Relaxed structures from a DFT study of interstitial H in Cu2O (Pn-3m)

They can include metastable forms and reference structures, such as a clean host or a free molecule. Learned potentials proposed many of the starting structures, and made any amorphous part.

A periodic cell (Cu80HO40, net moment 1 μB), relaxed in HSEsol:
121
Lattice="-8.4545 4.2272 8.4545 8.4545 -8.4545 4.2272 8.4545 4.2272 8.4545" pbc="T T T"
O 0.049 -0.048 0.051
Cu 1.12 -1.14 1.123
O 2.106 -2.388 2.111
H 2.098 0.001 2.114
Cu 3.095 -1.144 3.102
Cu 1.12 1.142 3.103
O 4.217 -4.238 4.227
O 4.165 -0.053 4.175
O 0.049 0.05 4.175
Cu -1.019 1.085 5.24
Cu 7.428 -7.412 5.28
Cu 5.293 -5.283 5.275
Cu 3.148 -3.175 5.268
Cu 7.339 -3.117 5.259
Cu 5.236 -1.059 5.263
Cu 1.048 -1.04 5.254
Cu 3.168 1.039 5.252
O 6.372 -6.332 6.316
O 2.083 -2.115 6.315
O 6.299 -2.081 6.348
O -2.083 2.137 6.298
O 2.135 2.119 6.31
O 6.371 2.092 6.384
Cu -3.117 1.057 7.349
Cu 7.42 -5.272 7.38
Cu 1.053 -3.18 7.39
Cu 5.256 -3.151 7.403
Cu 9.5 -3.133 7.393
Cu 3.144 -1.066 7.378
Cu -1.03 -1.025 7.386
Cu 7.382 -1.048 7.402
Cu 5.286 1.036 7.41
Cu 1.077 1.072 7.378
Cu 7.435 3.144 7.441
Cu -5.287 3.19 7.43
Cu -1.061 3.184 7.393
Cu 3.185 3.156 7.392
O 8.46 -4.21 8.448
O 0.025 0.026 8.449
O 4.207 -0.02 8.442
O 4.207 -4.206 8.467
O 8.46 -0.016 8.46
O -0.036 4.233 8.485
O 4.238 4.194 8.473
Cu 5.287 -5.262 9.499
Cu 9.527 -5.276 9.488
Cu 3.145 -3.159 9.531
Cu 7.382 -3.178 9.507
Cu 5.256 -1.075 9.506
Cu 9.501 -1.093 9.516
Cu 1.053 -1.046 9.518
Cu 7.42 1.046 9.529
Cu -1.066 1.07 9.49
Cu 3.174 1.057 9.499
Cu -3.213 3.189 9.504
Cu 1.053 3.18 9.512
Cu 5.307 3.15 9.531
Cu 11.655 -3.163 9.554
O -2.155 2.109 10.535
O 2.083 -2.11 10.594
O 6.299 -2.144 10.561
O 10.549 -2.144 10.59
O 2.137 2.135 10.55
O 6.372 2.106 10.593
Cu 5.236 -3.166 11.646
Cu 9.487 -3.188 11.648
Cu 13.75 -3.204 11.645
Cu 3.148 -1.05 11.641
Cu 7.34 -1.109 11.65
Cu 11.617 -1.089 11.642
Cu -1.084 -1.045 11.6
Cu -3.203 1.052 11.604
Cu 1.034 1.107 11.582
Cu 5.293 1.057 11.634
Cu -1.099 3.169 11.594
Cu 3.187 3.193 11.613
Cu 7.428 3.186 11.628
Cu -3.212 5.267 11.632
Cu 1.053 5.276 11.624
Cu 5.307 5.305 11.605
Cu 1.049 -3.186 11.654
Cu 9.47 0.89 11.659
O -0.075 0.085 12.615
O 4.165 -4.172 12.734
O 8.38 -0.083 12.748
O 4.217 0.012 12.682
O -0.036 4.224 12.651
O 4.238 4.261 12.663
Cu 11.641 -3.191 13.75
Cu 1.015 -0.888 13.704
Cu 3.162 1.091 13.721
Cu 1.033 3.19 13.716
Cu 5.295 3.205 13.718
Cu -1.061 5.272 13.742
Cu 3.186 5.3 13.744
Cu 7.355 -3.167 13.769
Cu 3.095 -3.082 13.807
Cu 5.251 -1.051 13.76
Cu 9.489 -1.105 13.781
Cu 7.37 1.047 13.763
O 6.299 -2.107 14.829
O 10.592 -2.133 14.813
O 2.106 -1.837 14.798
O 2.095 2.146 14.774
O 6.351 2.161 14.787
O 2.135 6.337 14.827
Cu 3.201 3.165 15.81
Cu 7.389 -1.068 15.873
Cu 11.629 -1.055 15.864
Cu 3.213 -0.904 15.888
Cu 5.332 1.1 15.874
Cu 1.073 5.277 15.875
O 4.319 4.179 16.841
O 8.479 -0.025 16.914
O 4.319 0.05 16.977
Cu 5.332 3.129 17.944
Cu 3.213 5.133 17.93
Cu 5.337 -1.056 18.014
Cu 9.532 -1.071 17.985
Cu 7.425 1.026 17.977
O 6.351 2.067 19.031
